Relaxed structures from a DFT study of the reaction Si3H8(g) → Si2H5* + SiH3* (dissociative adsorption) at neighbouring atoms of two dimers in one row (bare Si and bare Si) on otherwise H-covered Si(001)-2×1

They can include metastable forms and reference structures, such as a clean host or a free molecule. Learned potentials proposed many of the starting structures, and made any amorphous part.

A slab (H54Si115), relaxed in r2SCAN+rVV10 with the first 64 atoms held:
169
Lattice="15.3748 0 0 0 15.3748 0 0 0 27.5" pbc="T T F"
H 1.922 0.789 6
H 5.766 0.789 6
H 9.609 0.789 6
H 13.453 0.789 6
H 1.922 3.055 6
H 5.766 3.055 6
H 9.609 3.055 6
H 13.453 3.055 6
H 1.922 4.633 6
H 5.766 4.633 6
H 9.609 4.633 6
H 13.453 4.633 6
H 1.922 6.899 6
H 5.766 6.899 6
H 9.609 6.899 6
H 13.453 6.899 6
H 1.922 8.476 6
H 5.766 8.476 6
H 9.609 8.476 6
H 13.453 8.476 6
H 1.922 10.742 6
H 5.766 10.742 6
H 9.609 10.742 6
H 13.453 10.742 6
H 1.922 12.32 6
H 5.766 12.32 6
H 9.609 12.32 6
H 13.453 12.32 6
H 1.922 14.586 6
H 5.766 14.586 6
H 9.609 14.586 6
H 13.453 14.586 6
Si 1.922 1.922 6.968
Si 5.766 1.922 6.968
Si 9.609 1.922 6.968
Si 13.453 1.922 6.968
Si 1.922 5.766 6.968
Si 5.766 5.766 6.968
Si 9.609 5.766 6.968
Si 13.453 5.766 6.968
Si 1.922 9.609 6.968
Si 5.766 9.609 6.968
Si 9.609 9.609 6.968
Si 13.453 9.609 6.968
Si 1.922 13.453 6.968
Si 5.766 13.453 6.968
Si 9.609 13.453 6.968
Si 13.453 13.453 6.968
Si 0 1.922 8.327
Si 3.844 1.922 8.327
Si 7.687 1.922 8.327
Si 11.531 1.922 8.327
Si 0 5.766 8.327
Si 3.844 5.766 8.327
Si 7.687 5.766 8.327
Si 11.531 5.766 8.327
Si 0 9.609 8.327
Si 3.844 9.609 8.327
Si 7.687 9.609 8.327
Si 11.531 9.609 8.327
Si 0 13.453 8.327
Si 3.844 13.453 8.327
Si 7.687 13.453 8.327
Si 11.531 13.453 8.327
Si 7.656 0 9.688
Si 11.56 0 9.686
Si 15.339 -0.001 9.686
Si 3.871 3.843 9.681
Si 7.65 3.845 9.683
Si 11.56 3.845 9.685
Si 15.34 3.843 9.683
Si 3.878 7.687 9.684
Si 7.657 7.686 9.683
Si 11.571 7.684 9.678
Si 15.344 7.687 9.684
Si 3.876 11.533 9.681
Si 7.653 11.531 9.685
Si 11.565 11.533 9.682
Si 15.342 11.532 9.685
Si 3.882 15.373 9.69
Si 9.617 7.693 10.948
Si 1.919 3.841 10.959
Si 9.601 3.838 10.961
Si 1.924 7.688 10.96
Si 1.923 11.533 10.957
Si 9.612 11.549 10.952
Si 1.922 15.37 10.957
Si 9.608 15.365 10.965
Si 5.758 3.834 11.121
Si 13.45 3.838 11.124
Si 5.768 7.696 11.125
Si 13.454 7.694 11.125
Si 5.759 11.544 11.122
Si 13.453 11.538 11.124
Si 5.772 15.362 11.138
Si 13.449 15.367 11.128
Si 1.918 1.917 12.273
Si 9.605 1.916 12.277
Si 1.918 5.764 12.274
Si 9.614 5.774 12.27
Si 1.926 9.611 12.275
Si 9.63 9.618 12.253
Si 1.923 13.451 12.278
Si 9.587 13.45 12.295
Si 5.765 1.918 12.529
Si 13.447 1.916 12.526
Si 5.739 5.763 12.511
Si 13.457 5.765 12.516
Si 5.772 9.622 12.517
Si 13.453 9.619 12.524
Si 13.434 13.45 12.541
Si 5.797 13.445 12.555
Si 7.811 9.787 13.726
Si 0.104 1.915 13.765
Si 3.731 1.915 13.766
Si 7.794 1.901 13.773
Si 11.418 1.907 13.77
Si 7.762 5.725 13.752
Si 0.104 5.762 13.766
Si 3.725 5.759 13.778
Si 11.431 5.756 13.762
Si 0.108 9.616 13.763
Si 3.743 9.616 13.769
Si 11.426 9.667 13.766
Si 0.103 13.45 13.765
Si 3.744 13.449 13.764
Si 7.815 13.353 13.827
Si 11.399 13.428 13.783
Si 8.471 7.761 14.657
Si 10.856 7.712 14.939
Si 0.706 3.838 14.983
Si 3.113 3.832 14.987
Si 8.418 3.827 14.993
Si 10.823 3.837 14.985
Si 0.705 7.69 14.978
Si 3.111 7.692 14.977
Si 0.718 11.533 14.989
Si 3.128 11.534 14.991
Si 10.707 11.535 15.018
Si 8.387 15.337 14.984
Si 0.716 15.369 14.986
Si 3.125 15.367 14.986
Si 10.798 15.361 14.988
Si 8.281 11.512 15.288
H 5.968 9.067 16.16
H 8.077 7.843 16.338
H 0.181 -0.001 16.38
H 3.658 0.001 16.381
H 7.871 0.009 16.386
H 11.336 0.005 16.382
H 0.173 3.841 16.378
H 3.636 3.826 16.386
H 7.881 3.855 16.386
H 11.351 3.853 16.382
H 0.18 7.688 16.376
H 3.619 7.691 16.385
H 11.209 7.697 16.39
H 0.181 11.526 16.383
H 3.664 11.526 16.385
H 11.386 11.516 16.352
H 5.582 5.573 16.736
Si 6.853 8.425 17.162
Si 5.985 6.384 17.912
H 9.277 10.097 18.345
H 7.038 5.675 18.68
Si 7.853 9.896 18.692
H 7.089 11.163 18.687
H 4.812 6.633 18.786
H 7.776 9.26 20.037

A slab (H54Si115), relaxed in r2SCAN+rVV10 with the first 64 atoms held:
169
Lattice="15.3748 0 0 0 15.3748 0 0 0 27.5" pbc="T T F"
H 1.922 0.789 6
H 5.766 0.789 6
H 9.609 0.789 6
H 13.453 0.789 6
H 1.922 3.055 6
H 5.766 3.055 6
H 9.609 3.055 6
H 13.453 3.055 6
H 1.922 4.633 6
H 5.766 4.633 6
H 9.609 4.633 6
H 13.453 4.633 6
H 1.922 6.899 6
H 5.766 6.899 6
H 9.609 6.899 6
H 13.453 6.899 6
H 1.922 8.476 6
H 5.766 8.476 6
H 9.609 8.476 6
H 13.453 8.476 6
H 1.922 10.742 6
H 5.766 10.742 6
H 9.609 10.742 6
H 13.453 10.742 6
H 1.922 12.32 6
H 5.766 12.32 6
H 9.609 12.32 6
H 13.453 12.32 6
H 1.922 14.586 6
H 5.766 14.586 6
H 9.609 14.586 6
H 13.453 14.586 6
Si 1.922 1.922 6.968
Si 5.766 1.922 6.968
Si 9.609 1.922 6.968
Si 13.453 1.922 6.968
Si 1.922 5.766 6.968
Si 5.766 5.766 6.968
Si 9.609 5.766 6.968
Si 13.453 5.766 6.968
Si 1.922 9.609 6.968
Si 5.766 9.609 6.968
Si 9.609 9.609 6.968
Si 13.453 9.609 6.968
Si 1.922 13.453 6.968
Si 5.766 13.453 6.968
Si 9.609 13.453 6.968
Si 13.453 13.453 6.968
Si 0 1.922 8.327
Si 3.844 1.922 8.327
Si 7.687 1.922 8.327
Si 11.531 1.922 8.327
Si 0 5.766 8.327
Si 3.844 5.766 8.327
Si 7.687 5.766 8.327
Si 11.531 5.766 8.327
Si 0 9.609 8.327
Si 3.844 9.609 8.327
Si 7.687 9.609 8.327
Si 11.531 9.609 8.327
Si 0 13.453 8.327
Si 3.844 13.453 8.327
Si 7.687 13.453 8.327
Si 11.531 13.453 8.327
Si 3.883 -0.001 9.689
Si 7.656 0 9.688
Si 11.56 0.001 9.685
Si 15.34 0 9.685
Si 3.872 3.843 9.68
Si 7.651 3.844 9.681
Si 11.564 3.845 9.683
Si 15.342 3.842 9.681
Si 3.879 7.689 9.684
Si 7.657 7.688 9.684
Si 11.57 7.686 9.679
Si 15.345 7.688 9.683
Si 3.875 11.533 9.683
Si 7.652 11.53 9.686
Si 11.56 11.53 9.686
Si 15.34 11.532 9.684
Si 1.922 -0.001 10.956
Si 1.92 3.841 10.957
Si 9.605 3.831 10.955
Si 1.924 7.692 10.959
Si 9.616 7.695 10.951
Si 1.921 11.534 10.957
Si 9.606 11.54 10.963
Si 9.608 15.363 10.964
Si 5.76 3.834 11.119
Si 13.454 3.836 11.122
Si 5.769 7.701 11.127
Si 13.455 7.692 11.123
Si 5.759 11.543 11.126
Si 13.452 11.537 11.124
Si 5.772 15.363 11.139
Si 13.449 15.37 11.126
Si 1.921 1.92 12.274
Si 9.607 1.914 12.276
Si 1.92 5.765 12.269
Si 9.623 5.767 12.258
Si 1.925 9.614 12.277
Si 9.618 9.609 12.276
Si 9.587 13.449 12.295
Si 1.92 13.454 12.275
Si 5.766 1.919 12.53
Si 13.449 1.917 12.527
Si 5.743 5.765 12.505
Si 13.465 5.762 12.512
Si 5.77 9.625 12.529
Si 13.452 9.616 12.523
Si 13.432 13.453 12.535
Si 5.795 13.446 12.556
Si 7.773 5.722 13.735
Si 0.107 1.919 13.766
Si 3.734 1.918 13.768
Si 7.796 1.904 13.773
Si 11.419 1.907 13.77
Si 11.439 5.75 13.751
Si 0.111 5.764 13.766
Si 3.727 5.763 13.767
Si 0.106 9.614 13.762
Si 3.738 9.621 13.776
Si 11.43 9.661 13.77
Si 7.797 9.784 13.767
Si 7.815 13.358 13.826
Si 11.401 13.429 13.78
Si 0.098 13.456 13.759
Si 3.739 13.453 13.762
Si 8.484 7.749 14.667
Si 10.864 7.698 14.931
Si 0.715 3.841 14.985
Si 3.124 3.84 14.986
Si 8.419 3.832 14.989
Si 10.825 3.839 14.984
Si 0.714 7.691 14.98
Si 3.122 7.69 14.98
Si 0.702 11.537 14.981
Si 3.107 11.544 14.987
Si 10.716 11.536 15.017
Si 8.388 15.34 14.984
Si 0.715 15.371 14.985
Si 3.124 15.37 14.986
Si 10.799 15.361 14.987
Si 8.294 11.532 15.298
H 7.866 7.651 16.276
H 5.525 9.808 16.27
H 11.397 11.519 16.35
H 0.18 -0.001 16.379
H 7.872 0.01 16.386
H 11.338 0.004 16.38
H 0.18 3.846 16.38
H 3.66 3.849 16.381
H 7.871 3.872 16.379
H 11.355 3.858 16.381
H 0.182 7.686 16.376
H 3.65 7.67 16.378
H 11.227 7.664 16.38
H 0.167 11.533 16.376
H 3.616 11.559 16.391
H 3.657 15.373 16.381
Si 7.975 8.439 17.646
H 9.252 9.186 17.566
Si 6.028 9.737 17.66
H 6.328 11.07 18.227
H 5.019 9.035 18.499
H 9.269 5.705 18.551
H 6.869 5.779 18.918
Si 8.136 6.544 19.012
H 8.363 6.963 20.418

A slab (H54Si115), relaxed in r2SCAN+rVV10 with the first 64 atoms held:
169
Lattice="15.3748 0 0 0 15.3748 0 0 0 27.5" pbc="T T F"
H 1.922 0.789 6
H 5.766 0.789 6
H 9.609 0.789 6
H 13.453 0.789 6
H 1.922 3.055 6
H 5.766 3.055 6
H 9.609 3.055 6
H 13.453 3.055 6
H 1.922 4.633 6
H 5.766 4.633 6
H 9.609 4.633 6
H 13.453 4.633 6
H 1.922 6.899 6
H 5.766 6.899 6
H 9.609 6.899 6
H 13.453 6.899 6
H 1.922 8.476 6
H 5.766 8.476 6
H 9.609 8.476 6
H 13.453 8.476 6
H 1.922 10.742 6
H 5.766 10.742 6
H 9.609 10.742 6
H 13.453 10.742 6
H 1.922 12.32 6
H 5.766 12.32 6
H 9.609 12.32 6
H 13.453 12.32 6
H 1.922 14.586 6
H 5.766 14.586 6
H 9.609 14.586 6
H 13.453 14.586 6
Si 1.922 1.922 6.968
Si 5.766 1.922 6.968
Si 9.609 1.922 6.968
Si 13.453 1.922 6.968
Si 1.922 5.766 6.968
Si 5.766 5.766 6.968
Si 9.609 5.766 6.968
Si 13.453 5.766 6.968
Si 1.922 9.609 6.968
Si 5.766 9.609 6.968
Si 9.609 9.609 6.968
Si 13.453 9.609 6.968
Si 1.922 13.453 6.968
Si 5.766 13.453 6.968
Si 9.609 13.453 6.968
Si 13.453 13.453 6.968
Si 0 1.922 8.327
Si 3.844 1.922 8.327
Si 7.687 1.922 8.327
Si 11.531 1.922 8.327
Si 0 5.766 8.327
Si 3.844 5.766 8.327
Si 7.687 5.766 8.327
Si 11.531 5.766 8.327
Si 0 9.609 8.327
Si 3.844 9.609 8.327
Si 7.687 9.609 8.327
Si 11.531 9.609 8.327
Si 0 13.453 8.327
Si 3.844 13.453 8.327
Si 7.687 13.453 8.327
Si 11.531 13.453 8.327
Si 7.656 0 9.687
Si 11.561 0 9.686
Si 15.34 0 9.686
Si 3.871 3.843 9.68
Si 7.651 3.844 9.681
Si 11.566 3.844 9.682
Si 15.342 3.844 9.683
Si 3.878 7.689 9.684
Si 7.657 7.687 9.683
Si 11.57 7.686 9.68
Si 15.344 7.687 9.684
Si 3.874 11.533 9.681
Si 7.652 11.531 9.685
Si 11.559 11.53 9.687
Si 15.339 11.533 9.683
Si 3.883 15.373 9.689
Si 1.921 3.843 10.96
Si 9.607 3.83 10.953
Si 1.924 7.69 10.96
Si 9.616 7.693 10.952
Si 1.92 11.536 10.955
Si 9.604 11.539 10.963
Si 1.922 15.372 10.957
Si 9.609 15.362 10.963
Si 5.759 3.834 11.118
Si 13.454 3.839 11.125
Si 5.77 7.7 11.126
Si 13.455 7.694 11.126
Si 5.759 11.546 11.122
Si 13.452 11.539 11.125
Si 5.772 15.362 11.138
Si 13.449 15.369 11.128
Si 1.92 1.919 12.273
Si 9.608 1.913 12.274
Si 1.923 5.766 12.276
Si 9.623 5.763 12.256
Si 1.922 9.615 12.271
Si 9.618 9.607 12.278
Si 9.586 13.449 12.295
Si 1.922 13.454 12.277
Si 5.765 1.919 12.527
Si 13.449 1.918 12.528
Si 5.741 5.763 12.504
Si 13.463 5.766 12.517
Si 5.77 9.627 12.52
Si 13.453 9.619 12.525
Si 13.434 13.451 12.539
Si 5.797 13.446 12.556
Si 7.772 5.72 13.73
Si 0.106 1.918 13.766
Si 3.733 1.917 13.766
Si 7.795 1.901 13.768
Si 11.419 1.909 13.771
Si 0.111 5.766 13.77
Si 3.732 5.764 13.778
Si 11.433 5.756 13.758
Si 0.109 9.618 13.764
Si 3.738 9.625 13.76
Si 11.429 9.671 13.771
Si 7.79 9.8 13.765
Si 7.817 13.354 13.829
Si 11.399 13.43 13.78
Si 0.102 13.453 13.764
Si 3.743 13.452 13.763
Si 8.473 7.752 14.646
Si 10.856 7.713 14.932
Si 0.713 3.84 14.985
Si 3.12 3.836 14.988
Si 8.417 3.827 14.984
Si 10.822 3.84 14.985
Si 0.717 7.695 14.981
Si 3.125 7.702 14.972
Si 0.717 11.536 14.988
Si 3.125 11.538 14.989
Si 10.706 11.54 15.02
Si 8.387 15.34 14.982
Si 0.717 15.371 14.986
Si 3.126 15.369 14.985
Si 10.798 15.362 14.987
Si 8.279 11.53 15.315
H 7.722 7.952 16.198
H 11.399 11.529 16.348
H 0.183 0.001 16.38
H 3.659 0.002 16.38
H 7.871 0.014 16.384
H 11.337 0.004 16.38
H 0.18 3.842 16.381
H 3.646 3.831 16.387
H 7.87 3.858 16.376
H 11.346 3.858 16.384
H 0.198 7.692 16.381
H 3.648 7.714 16.372
H 11.222 7.691 16.381
H 0.178 11.53 16.381
H 3.66 11.53 16.384
H 5.517 5.608 16.916
H 9.075 6.304 17.355
Si 8.036 7.333 17.614
Si 5.999 6.303 18.134
H 9.988 9.752 18.107
H 5.013 7.313 18.58
Si 8.846 9.158 18.837
H 7.754 10.134 19.039
H 6.244 5.323 19.221
H 9.301 8.632 20.151
